Relaxed structures from a DFT study of interstitial Zn in Al7BN8 (Cm)

They can include metastable forms and reference structures, such as a clean host or a free molecule. Learned potentials proposed many of the starting structures, and made any amorphous part.

A periodic cell (Al42B6N48Zn, charge +2), relaxed in HSE06:
97
Lattice="9.7657 0 0.0055 4.8829 -9.1373 0.0027 -0.0177 0 -10.5579" pbc="T T T"
Al 4.992 -6.115 -10.518
Al 9.753 -6.104 -10.509
N 8.007 -3.062 -10.525
Al 9.879 -3.052 -10.505
Al 4.853 -3.036 -10.541
Al 4.997 -0.015 -10.545
N 12.872 -6.105 -10.44
N 5.508 -7.661 -9.676
Al 7.358 -7.659 -9.679
Al 12.24 -7.696 -9.702
Al 7.342 -4.546 -9.667
Al 2.458 -1.456 -9.661
N 10.353 -7.619 -9.613
Al 2.481 -4.579 -9.63
N 10.383 -4.592 -9.575
N 5.456 -4.549 -9.644
N 5.48 -1.552 -9.625
Al 7.357 -1.577 -9.647
N 10.346 -1.497 -9.615
N 12.935 -7.902 -8.002
Al 5.011 -7.685 -7.895
Al 9.691 -7.688 -7.869
Al 5.116 -4.557 -7.853
Al 4.949 -1.502 -7.858
Al 9.76 -1.528 -7.858
N 7.813 -7.787 -7.803
Al 9.696 -4.541 -7.847
N 7.802 -4.438 -7.797
N 7.875 -1.745 -7.784
N 3.032 -1.301 -7.82
N 3.146 -4.465 -7.603
Zn 12.039 -6.429 -7.181
Al 2.374 -2.793 -7.056
B 7.299 -9.123 -7.027
N 10.405 -9.136 -6.981
N 5.506 -6.128 -6.989
Al 7.384 -6.123 -6.967
N 10.144 -6.112 -7.005
B 7.313 -3.052 -7.016
N 5.703 -3.021 -6.996
N 10.36 -3.044 -6.985
Al 7.36 -0.127 -6.99
N 0.825 -0.049 -6.995
B 3.15 -4.617 -6.124
N 3.111 -3.281 -5.359
N 7.824 -3.05 -5.377
N 2.977 -0.04 -5.382
Al 9.76 -9.118 -5.266
N 12.849 -5.826 -5.261
Al 9.71 -3.059 -5.258
Al 0.119 -0.025 -5.256
N 12.88 -9.114 -5.248
Al 5.032 -6.098 -5.215
N 7.899 -6.112 -5.196
Al 9.757 -6.096 -5.21
Al 5.126 -3.051 -5.24
N 10.395 -1.588 -4.357
Al 12.266 -7.652 -4.303
N 5.469 -7.631 -4.326
Al 7.35 -7.625 -4.317
N 10.398 -7.605 -4.347
N 5.51 -4.573 -4.302
Al 7.376 -4.596 -4.304
N 10.305 -4.555 -4.296
Al 2.492 -1.556 -4.344
N 5.456 -1.493 -4.349
Al 7.36 -1.482 -4.349
Al 12.125 -4.499 -4.058
Al 9.843 -7.605 -2.551
Al 4.951 -1.544 -2.56
Al 9.84 -1.536 -2.566
N 12.806 -7.725 -2.491
Al 4.953 -7.641 -2.544
N 7.924 -7.495 -2.501
N 7.894 -4.712 -2.469
Al 4.974 -4.562 -2.525
Al 9.779 -4.597 -2.496
N 3.031 -1.699 -2.526
N 7.917 -1.407 -2.533
N 3.046 -4.426 -2.378
N 5.705 -6.106 -1.714
B 7.335 -6.098 -1.691
N 10.429 -6.099 -1.671
B 2.444 -3.057 -1.653
N 10.59 -3.062 -1.702
N 5.542 -3.039 -1.689
Al 7.377 -3.042 -1.683
N 0.666 -0.027 -1.723
Al 2.501 -0.012 -1.712
N 5.71 -0.012 -1.744
B 7.335 -0.047 -1.716
Al 12.263 -6.113 -1.617
N 7.855 -0.055 -0.193
N 7.871 -6.094 -0.11
N 2.969 -3.032 -0.075
N 3.146 -0.01 0
Al 9.755 -0.016 -0.009

A periodic cell (Al42B6N48Zn, charge +1, net moment 1 μB), relaxed in HSE06:
97
Lattice="9.7657 0 0.0055 4.8829 -9.1373 0.0027 -0.0177 0 -10.5579" pbc="T T T"
Al 4.99 -6.108 -10.505
Al 9.751 -6.102 -10.513
N 8 -3.061 -10.521
Al 9.874 -3.055 -10.508
Al 4.851 -3.046 -10.529
Al 4.993 -0.019 -10.546
N 12.869 -6.099 -10.444
N 5.504 -7.667 -9.678
Al 7.356 -7.663 -9.674
Al 12.238 -7.686 -9.697
Al 7.336 -4.546 -9.651
Al 2.459 -1.466 -9.655
N 10.351 -7.619 -9.619
Al 2.482 -4.576 -9.602
N 5.459 -4.551 -9.622
N 10.373 -4.594 -9.584
N 5.475 -1.552 -9.623
Al 7.353 -1.573 -9.643
N 10.345 -1.5 -9.618
N 12.927 -7.88 -7.993
Al 5.009 -7.691 -7.895
Al 9.705 -7.689 -7.868
Al 4.945 -1.509 -7.851
Al 9.768 -1.531 -7.856
N 7.827 -7.798 -7.806
Al 5.067 -4.561 -7.809
Al 9.703 -4.545 -7.848
N 7.816 -4.436 -7.793
N 7.884 -1.734 -7.787
N 3.022 -1.323 -7.809
N 3.125 -4.452 -7.679
Zn 12.065 -6.37 -7.149
B 7.302 -9.135 -7.023
N 5.53 -6.158 -7.006
Al 7.391 -6.127 -6.97
N 10.149 -6.115 -7.008
N 5.722 -3.009 -7.002
B 7.315 -3.049 -7.016
N 10.353 -3.048 -6.984
Al 2.371 -2.84 -7.041
N 0.824 -0.053 -6.995
Al 7.361 -0.115 -6.989
N 5.522 -0.002 -6.983
B 3.371 -4.612 -6.124
N 7.834 -3.047 -5.376
N 2.975 -0.037 -5.383
Al 9.759 -9.131 -5.263
N 3.099 -3.227 -5.329
Al 5.077 -3.092 -5.258
Al 9.711 -3.053 -5.257
Al 0.115 -0.011 -5.253
N 12.876 -9.111 -5.246
Al 4.997 -6.058 -5.236
N 7.909 -6.11 -5.198
Al 9.765 -6.1 -5.213
N 12.831 -5.876 -5.218
Al 2.493 -1.574 -4.359
N 10.386 -1.576 -4.355
N 5.454 -1.515 -4.357
Al 7.35 -1.484 -4.357
N 5.47 -7.611 -4.336
Al 7.344 -7.62 -4.325
N 10.39 -7.616 -4.347
Al 12.27 -7.621 -4.319
N 5.533 -4.572 -4.271
Al 7.383 -4.594 -4.304
N 10.297 -4.554 -4.3
Al 12.123 -4.507 -4.105
Al 4.951 -7.633 -2.555
Al 9.84 -7.608 -2.558
Al 4.948 -1.552 -2.569
Al 9.833 -1.532 -2.571
N 12.801 -7.728 -2.492
N 7.919 -7.495 -2.499
N 7.9 -4.713 -2.462
Al 4.966 -4.561 -2.521
Al 9.785 -4.596 -2.501
N 3.027 -1.694 -2.528
N 7.911 -1.407 -2.531
N 3.032 -4.422 -2.399
N 5.7 -6.104 -1.705
B 7.331 -6.097 -1.687
N 10.426 -6.102 -1.675
B 2.445 -3.058 -1.66
N 10.584 -3.058 -1.704
N 5.537 -3.041 -1.678
Al 7.373 -3.044 -1.681
N 0.66 -0.023 -1.728
Al 2.496 -0.015 -1.714
N 5.704 -0.016 -1.745
B 7.332 -0.04 -1.72
Al 12.262 -6.107 -1.623
N 7.851 -0.051 -0.19
N 7.869 -6.096 -0.104
N 2.966 -3.036 -0.081
N 3.141 -0.014 0.001
Al 9.753 -0.018 -0.013

A periodic cell (Al42B6N48Zn), relaxed in HSE06:
97
Lattice="9.7657 0 0.0055 4.8829 -9.1373 0.0027 -0.0177 0 -10.5579" pbc="T T T"
Al 14.605 -9.133 -10.529
Al 5.025 -6.105 -10.504
Al 9.779 -6.087 -10.532
N 12.886 -6.112 -10.521
N 7.956 -3.058 -10.514
Al 9.84 -3.009 -10.517
N 3.087 -0.023 -10.518
Al 4.969 -0.007 -10.506
Al 4.958 -3.061 -10.37
N 3.137 -3.107 -10.157
N 5.488 -7.651 -9.61
Al 7.37 -7.658 -9.607
N 10.37 -7.592 -9.62
Al 12.25 -7.627 -9.615
N 5.557 -4.606 -9.571
Al 7.412 -4.573 -9.601
N 10.364 -4.571 -9.626
Al 7.379 -1.551 -9.597
N 5.52 -1.509 -9.579
N 10.359 -1.494 -9.608
Al 2.482 -4.67 -9.486
Al 2.486 -1.497 -9.543
N 7.917 -7.743 -7.779
Al 4.946 -7.609 -7.84
Al 9.832 -7.626 -7.835
N 12.798 -7.522 -7.794
Al 4.963 -4.607 -7.814
Al 9.833 -4.556 -7.827
N 7.927 -4.44 -7.757
N 7.921 -1.67 -7.764
Al 4.936 -1.502 -7.817
Al 9.839 -1.536 -7.822
N 3.038 -4.776 -7.697
N 3.02 -1.359 -7.707
N 5.694 -9.131 -6.995
B 7.333 -9.122 -6.967
N 10.417 -9.132 -6.96
N 5.546 -6.117 -6.959
Al 7.383 -6.101 -6.954
N 10.579 -6.097 -7.003
B 12.228 -6.118 -6.956
N 10.44 -3.05 -6.968
N 5.695 -3.043 -7.001
B 7.345 -3.043 -6.982
Al 7.372 -0.011 -6.969
Al 2.513 -3.076 -6.945
N 7.834 -9.092 -5.402
N 12.715 -6.151 -5.448
N 7.875 -3.026 -5.404
Al 4.97 -9.103 -5.261
Al 9.73 -9.121 -5.257
Al 4.849 -6.09 -5.254
Al 9.769 -3.035 -5.256
N 8.046 -6.1 -5.239
Al 9.916 -6.092 -5.237
N 3.113 -3.07 -5.186
Al 4.997 -3.052 -5.247
N 7.98 -0.013 -5.239
Al 2.422 -1.494 -4.455
N 5.604 -4.584 -4.439
Al 7.445 -4.583 -4.404
Al 7.303 -1.501 -4.378
N 10.311 -1.507 -4.357
Al 12.239 -7.663 -4.343
N 5.465 -7.576 -4.321
Al 7.354 -7.557 -4.329
N 10.363 -7.641 -4.327
Al 2.539 -4.643 -4.332
N 10.4 -4.538 -4.314
N 5.425 -1.501 -4.338
N 3.475 -5.353 -2.859
Al 5.222 -4.759 -2.67
Al 9.825 -7.595 -2.555
Al 4.846 -7.535 -2.563
Al 9.81 -4.53 -2.558
Al 4.84 -1.541 -2.57
N 2.853 -1.392 -2.615
Al 9.622 -1.324 -2.621
N 12.706 -7.971 -2.485
N 7.937 -7.424 -2.484
N 7.89 -4.667 -2.509
N 7.754 -1.431 -2.517
B 1.996 -2.576 -2.159
N 10.333 -2.807 -1.793
N 5.455 -9.05 -1.704
Al 7.286 -8.988 -1.666
Al 12.258 -6.368 -1.694
N 5.83 -6.159 -1.653
B 7.384 -6.141 -1.657
N 10.445 -6.052 -1.706
N 5.375 -3.12 -1.688
Al 7.306 -3.062 -1.674
B 7.25 -0.086 -1.745
N 5.616 -0.034 -1.711
Zn 3.194 -3.897 -1.497
N 7.92 -6.113 -0.086
N 7.843 -0.035 -0.094

A periodic cell (Al42B6N48Zn, charge +2), relaxed in DD-RSH-CAM:
97
Lattice="9.7657 0 0.0055 4.8829 -9.1373 0.0027 -0.0177 0 -10.5579" pbc="T T T"
N 3.125 -0.01 -10.555
Al 4.991 -6.114 -10.516
Al 9.754 -6.107 -10.51
N 8.004 -3.062 -10.525
Al 9.875 -3.051 -10.505
Al 4.855 -3.036 -10.542
Al 4.993 -0.016 -10.543
N 12.87 -6.107 -10.44
N 5.506 -7.66 -9.676
Al 7.353 -7.659 -9.68
Al 12.24 -7.701 -9.703
Al 7.341 -4.546 -9.667
Al 2.456 -1.457 -9.662
N 10.353 -7.621 -9.612
Al 2.475 -4.577 -9.643
N 10.38 -4.591 -9.576
N 5.456 -4.55 -9.642
N 5.478 -1.553 -9.625
Al 7.354 -1.58 -9.648
N 10.345 -1.499 -9.616
N 12.937 -7.916 -8.01
Al 5.008 -7.688 -7.897
Al 9.687 -7.689 -7.868
Al 5.119 -4.555 -7.851
Al 4.948 -1.503 -7.857
Al 9.762 -1.53 -7.858
N 7.812 -7.787 -7.804
Al 9.696 -4.544 -7.846
N 7.804 -4.44 -7.799
N 7.877 -1.745 -7.785
N 3.029 -1.304 -7.821
N 3.15 -4.459 -7.595
Zn 12.048 -6.424 -7.178
Al 2.377 -2.794 -7.053
B 7.297 -9.123 -7.029
N 5.508 -6.128 -6.989
Al 7.386 -6.124 -6.964
N 10.133 -6.115 -7.007
B 7.316 -3.052 -7.017
N 5.707 -3.021 -6.995
N 10.363 -3.044 -6.986
Al 7.362 -0.13 -6.993
N 0.823 -0.049 -6.995
N 5.523 0 -6.985
B 3.154 -4.611 -6.12
N 3.112 -3.279 -5.358
N 7.831 -3.049 -5.375
N 2.98 -0.038 -5.379
Al 9.762 -9.12 -5.268
N 12.856 -5.815 -5.26
Al 9.714 -3.058 -5.259
Al 0.119 -0.022 -5.257
N 12.88 -9.114 -5.25
Al 5.036 -6.095 -5.214
N 7.9 -6.111 -5.194
Al 9.757 -6.097 -5.213
Al 5.132 -3.05 -5.24
N 10.392 -1.584 -4.356
Al 12.26 -7.661 -4.296
N 5.469 -7.629 -4.326
Al 7.349 -7.621 -4.317
N 10.395 -7.606 -4.346
N 5.515 -4.571 -4.302
Al 7.378 -4.597 -4.304
N 10.306 -4.556 -4.296
Al 2.486 -1.548 -4.341
N 5.459 -1.494 -4.348
Al 7.362 -1.482 -4.35
Al 12.126 -4.498 -4.062
Al 4.951 -1.545 -2.561
Al 9.839 -1.533 -2.565
N 12.807 -7.723 -2.492
Al 4.954 -7.641 -2.544
Al 9.842 -7.605 -2.55
N 7.923 -7.498 -2.501
N 7.897 -4.709 -2.47
Al 4.975 -4.56 -2.526
Al 9.78 -4.599 -2.497
N 3.031 -1.694 -2.528
N 7.917 -1.409 -2.533
N 3.043 -4.426 -2.382
N 5.703 -6.104 -1.713
B 7.334 -6.096 -1.689
N 10.429 -6.099 -1.671
B 2.443 -3.057 -1.654
N 10.588 -3.062 -1.701
N 5.541 -3.04 -1.689
Al 7.375 -3.043 -1.682
N 0.666 -0.026 -1.724
Al 2.5 -0.01 -1.708
N 5.708 -0.013 -1.742
B 7.333 -0.05 -1.711
Al 12.261 -6.113 -1.617
N 7.856 -0.057 -0.191
N 7.872 -6.094 -0.106
N 2.972 -3.032 -0.076
Al 9.756 -0.017 -0.01

A periodic cell (Al42B6N48Zn, charge +1, net moment 1 μB), relaxed in DD-RSH-CAM:
97
Lattice="9.7657 0 0.0055 4.8829 -9.1373 0.0027 -0.0177 0 -10.5579" pbc="T T T"
N 3.12 -0.014 -10.555
Al 4.989 -6.108 -10.504
Al 9.752 -6.104 -10.513
N 7.997 -3.061 -10.52
Al 9.87 -3.055 -10.507
Al 4.853 -3.046 -10.53
Al 4.991 -0.019 -10.544
N 12.867 -6.101 -10.444
N 5.502 -7.666 -9.679
Al 7.351 -7.664 -9.675
Al 12.239 -7.69 -9.698
Al 7.335 -4.546 -9.651
Al 2.458 -1.466 -9.656
N 10.35 -7.621 -9.618
Al 2.479 -4.574 -9.609
N 5.459 -4.551 -9.621
N 10.371 -4.593 -9.584
N 5.474 -1.552 -9.623
Al 7.351 -1.575 -9.644
N 10.345 -1.502 -9.619
N 12.928 -7.891 -8.001
Al 5.007 -7.694 -7.897
Al 9.7 -7.69 -7.868
Al 4.945 -1.509 -7.851
Al 9.77 -1.534 -7.856
N 7.826 -7.798 -7.807
Al 5.07 -4.559 -7.808
Al 9.701 -4.547 -7.846
N 7.816 -4.437 -7.795
N 7.885 -1.733 -7.788
N 3.02 -1.326 -7.81
N 3.13 -4.446 -7.675
Zn 12.07 -6.366 -7.146
B 7.3 -9.136 -7.024
N 5.53 -6.158 -7.006
Al 7.39 -6.128 -6.968
N 10.137 -6.118 -7.009
N 5.724 -3.009 -7.001
B 7.316 -3.048 -7.018
N 10.355 -3.049 -6.984
Al 2.373 -2.841 -7.04
N 0.822 -0.054 -6.995
Al 7.363 -0.117 -6.993
N 5.523 -0.003 -6.984
B 3.376 -4.607 -6.121
N 7.839 -3.046 -5.374
N 2.978 -0.036 -5.381
Al 9.76 -9.133 -5.264
N 3.099 -3.226 -5.329
Al 5.08 -3.092 -5.258
Al 9.714 -3.053 -5.257
Al 0.115 -0.01 -5.254
N 12.875 -9.11 -5.248
Al 5 -6.055 -5.235
N 7.907 -6.11 -5.196
Al 9.761 -6.101 -5.215
N 12.838 -5.869 -5.215
Al 2.488 -1.569 -4.357
N 10.384 -1.574 -4.355
N 5.456 -1.516 -4.358
Al 7.351 -1.484 -4.358
N 5.471 -7.61 -4.336
Al 7.343 -7.617 -4.325
N 10.389 -7.615 -4.347
Al 12.267 -7.625 -4.315
N 5.536 -4.57 -4.271
Al 7.383 -4.594 -4.304
N 10.299 -4.555 -4.3
Al 12.125 -4.507 -4.108
Al 4.952 -7.633 -2.556
Al 9.84 -7.608 -2.557
Al 4.949 -1.553 -2.57
Al 9.834 -1.531 -2.571
N 12.802 -7.725 -2.492
N 7.919 -7.498 -2.5
N 7.902 -4.711 -2.463
Al 4.968 -4.56 -2.522
Al 9.786 -4.597 -2.502
N 3.027 -1.69 -2.529
N 7.911 -1.409 -2.532
N 3.031 -4.423 -2.402
N 5.699 -6.103 -1.704
B 7.331 -6.095 -1.685
N 10.426 -6.102 -1.675
B 2.444 -3.058 -1.66
N 10.582 -3.059 -1.703
N 5.537 -3.041 -1.679
Al 7.372 -3.045 -1.68
N 0.66 -0.022 -1.728
Al 2.495 -0.014 -1.711
N 5.702 -0.016 -1.743
B 7.331 -0.041 -1.717
Al 12.26 -6.106 -1.623
N 7.853 -0.052 -0.188
N 7.87 -6.097 -0.101
N 2.969 -3.036 -0.08
Al 9.754 -0.018 -0.013

A periodic cell (Al42B6N48Zn), relaxed in DD-RSH-CAM:
97
Lattice="9.7657 0 0.0055 4.8829 -9.1373 0.0027 -0.0177 0 -10.5579" pbc="T T T"
Al 14.608 -9.133 -10.529
Al 5.028 -6.105 -10.503
Al 9.781 -6.085 -10.535
N 12.887 -6.104 -10.527
N 7.953 -3.055 -10.513
Al 9.838 -3.007 -10.516
N 3.087 -0.022 -10.516
Al 4.971 -0.005 -10.506
Al 4.961 -3.058 -10.361
N 3.146 -3.104 -10.14
Al 7.369 -7.66 -9.607
N 5.488 -7.65 -9.61
N 10.37 -7.589 -9.621
Al 12.25 -7.621 -9.618
N 5.558 -4.607 -9.57
Al 7.411 -4.571 -9.602
N 10.365 -4.569 -9.626
N 5.521 -1.505 -9.577
Al 7.378 -1.548 -9.599
N 10.359 -1.494 -9.608
Al 2.484 -4.664 -9.481
Al 2.487 -1.496 -9.539
N 7.918 -7.74 -7.78
Al 4.948 -7.609 -7.841
Al 9.834 -7.626 -7.836
N 12.799 -7.523 -7.797
Al 4.964 -4.608 -7.813
Al 9.833 -4.555 -7.827
N 7.927 -4.442 -7.759
N 7.922 -1.667 -7.765
Al 4.938 -1.5 -7.815
Al 9.84 -1.537 -7.823
N 3.038 -4.774 -7.696
N 3.021 -1.359 -7.706
N 5.692 -9.131 -6.994
B 7.333 -9.122 -6.966
N 10.418 -9.13 -6.959
N 5.546 -6.117 -6.96
Al 7.382 -6.101 -6.953
N 10.578 -6.097 -7.002
B 12.229 -6.117 -6.953
N 10.44 -3.05 -6.968
N 5.694 -3.043 -7
B 7.345 -3.041 -6.981
Al 7.371 -0.009 -6.969
Al 2.511 -3.075 -6.942
N 7.836 -9.093 -5.4
N 12.718 -6.153 -5.448
N 7.877 -3.027 -5.402
Al 4.968 -9.105 -5.261
Al 9.73 -9.123 -5.258
Al 4.851 -6.092 -5.255
Al 9.77 -3.035 -5.256
N 8.042 -6.1 -5.239
Al 9.912 -6.094 -5.238
N 3.113 -3.07 -5.186
Al 4.996 -3.053 -5.246
N 7.979 -0.013 -5.239
Al 2.421 -1.494 -4.455
N 5.603 -4.586 -4.439
Al 7.441 -4.584 -4.407
Al 7.303 -1.5 -4.378
N 10.309 -1.507 -4.357
Al 12.237 -7.665 -4.346
N 5.465 -7.579 -4.322
Al 7.352 -7.558 -4.331
N 10.361 -7.641 -4.328
Al 2.54 -4.646 -4.335
N 10.399 -4.541 -4.317
N 5.425 -1.502 -4.339
N 3.475 -5.351 -2.861
Al 5.219 -4.765 -2.674
Al 9.823 -7.595 -2.557
Al 4.85 -7.541 -2.564
Al 9.81 -4.533 -2.562
Al 4.842 -1.543 -2.569
N 2.849 -1.394 -2.616
Al 9.621 -1.325 -2.62
N 12.707 -7.969 -2.488
N 7.935 -7.428 -2.484
N 7.89 -4.664 -2.513
N 7.754 -1.43 -2.518
B 1.985 -2.576 -2.167
N 10.325 -2.805 -1.794
N 5.456 -9.052 -1.705
Al 7.286 -8.992 -1.666
Al 12.262 -6.37 -1.702
N 5.828 -6.16 -1.655
B 7.382 -6.145 -1.656
N 10.448 -6.054 -1.708
N 5.373 -3.125 -1.685
Al 7.306 -3.062 -1.674
B 7.251 -0.083 -1.748
N 5.616 -0.034 -1.711
Zn 3.203 -3.903 -1.481
N 7.922 -6.113 -0.085
N 7.847 -0.032 -0.091

A periodic cell (Al42B6N48Zn, charge +1, atomic moments summing to 0.5 μB), relaxed in r2SCAN:
97
Lattice="9.7657 0 0.0055 4.8829 -9.1373 0.0027 -0.0177 0 -10.5579" pbc="T T T"
Al 4.987 -6.103 -10.529
Al 9.751 -6.086 -10.539
N 12.866 -6.066 -10.524
N 7.901 -3.064 -10.476
Al 9.756 -3.055 -10.49
Al 4.988 -3.014 -10.515
N 3.058 -2.838 -10.499
Al 5.065 -0.046 -10.536
Al 9.703 -0.007 -10.534
N 5.494 -7.667 -9.638
Al 7.366 -7.665 -9.636
N 10.329 -7.607 -9.633
Al 12.224 -7.577 -9.633
Al 2.496 -4.573 -9.606
N 5.463 -4.566 -9.616
Al 7.336 -4.575 -9.605
N 10.383 -4.57 -9.626
N 5.523 -1.527 -9.551
Al 7.372 -1.548 -9.584
N 10.291 -1.508 -9.58
Al 2.351 -1.464 -9.393
Al 4.941 -7.623 -7.854
N 7.903 -7.78 -7.807
Al 9.821 -7.643 -7.846
N 12.787 -7.505 -7.81
N 3.029 -4.677 -7.779
Al 4.942 -4.588 -7.836
Al 9.831 -4.562 -7.838
N 7.914 -4.456 -7.782
Al 4.957 -1.516 -7.801
Al 9.776 -1.55 -7.782
N 7.893 -1.662 -7.746
N 3.026 -1.382 -7.681
N 10.408 -9.132 -6.955
N 5.533 -6.114 -7.004
Al 7.37 -6.108 -6.992
N 10.573 -6.107 -7.021
B 12.205 -6.132 -6.994
N 5.686 -3.059 -6.983
B 7.321 -3.051 -6.966
N 10.416 -3.056 -6.955
N 0.804 -0.012 -6.987
Al 7.362 0.001 -6.961
Al 2.487 -3.062 -6.909
B 2.434 -0.013 -6.938
N 12.729 -6.142 -5.459
N 7.843 -9.129 -5.351
N 7.863 -3.05 -5.378
Al 4.864 -6.109 -5.294
N 8.014 -6.105 -5.275
Al 9.882 -6.109 -5.263
N 3.111 -3.053 -5.172
Al 4.996 -3.063 -5.226
Al 9.761 -3.056 -5.233
Al 0.113 -0.008 -5.233
Al 4.861 0 -5.248
N 8.007 -0.015 -5.242
Al 12.244 -7.665 -4.361
Al 7.352 -7.559 -4.373
Al 2.482 -4.637 -4.42
N 5.514 -4.62 -4.398
Al 7.366 -4.616 -4.394
Al 7.344 -1.502 -4.372
N 5.473 -7.591 -4.343
N 10.367 -7.642 -4.342
N 10.362 -4.573 -4.34
Al 2.49 -1.531 -4.321
N 5.468 -1.506 -4.343
N 10.381 -1.547 -4.305
N 3.17 -4.829 -2.716
Al 4.895 -7.623 -2.58
Al 9.835 -7.599 -2.571
Al 5.017 -4.643 -2.616
Al 9.718 -4.64 -2.589
Al 9.712 -1.498 -2.57
N 12.777 -7.818 -2.508
N 7.916 -7.42 -2.531
N 7.84 -4.746 -2.53
Al 5.072 -1.518 -2.532
N 7.827 -1.395 -2.517
N 3.133 -1.409 -2.408
Zn 2.306 -3.325 -1.875
Al 7.263 -8.937 -1.761
N 10.607 -9.101 -1.721
Al 12.252 -6.202 -1.705
N 5.71 -6.143 -1.713
B 7.309 -6.088 -1.745
N 10.412 -6.093 -1.7
N 5.54 -3.112 -1.726
Al 7.4 -3.081 -1.691
N 10.16 -3.066 -1.726
N 0.594 -0.002 -1.709
B 7.32 -0.002 -1.739
B 3.384 -1.57 -0.846
N 7.87 -6.128 -0.096
N 7.845 -0.002 -0.092
N 3.107 -0.177 -0.048
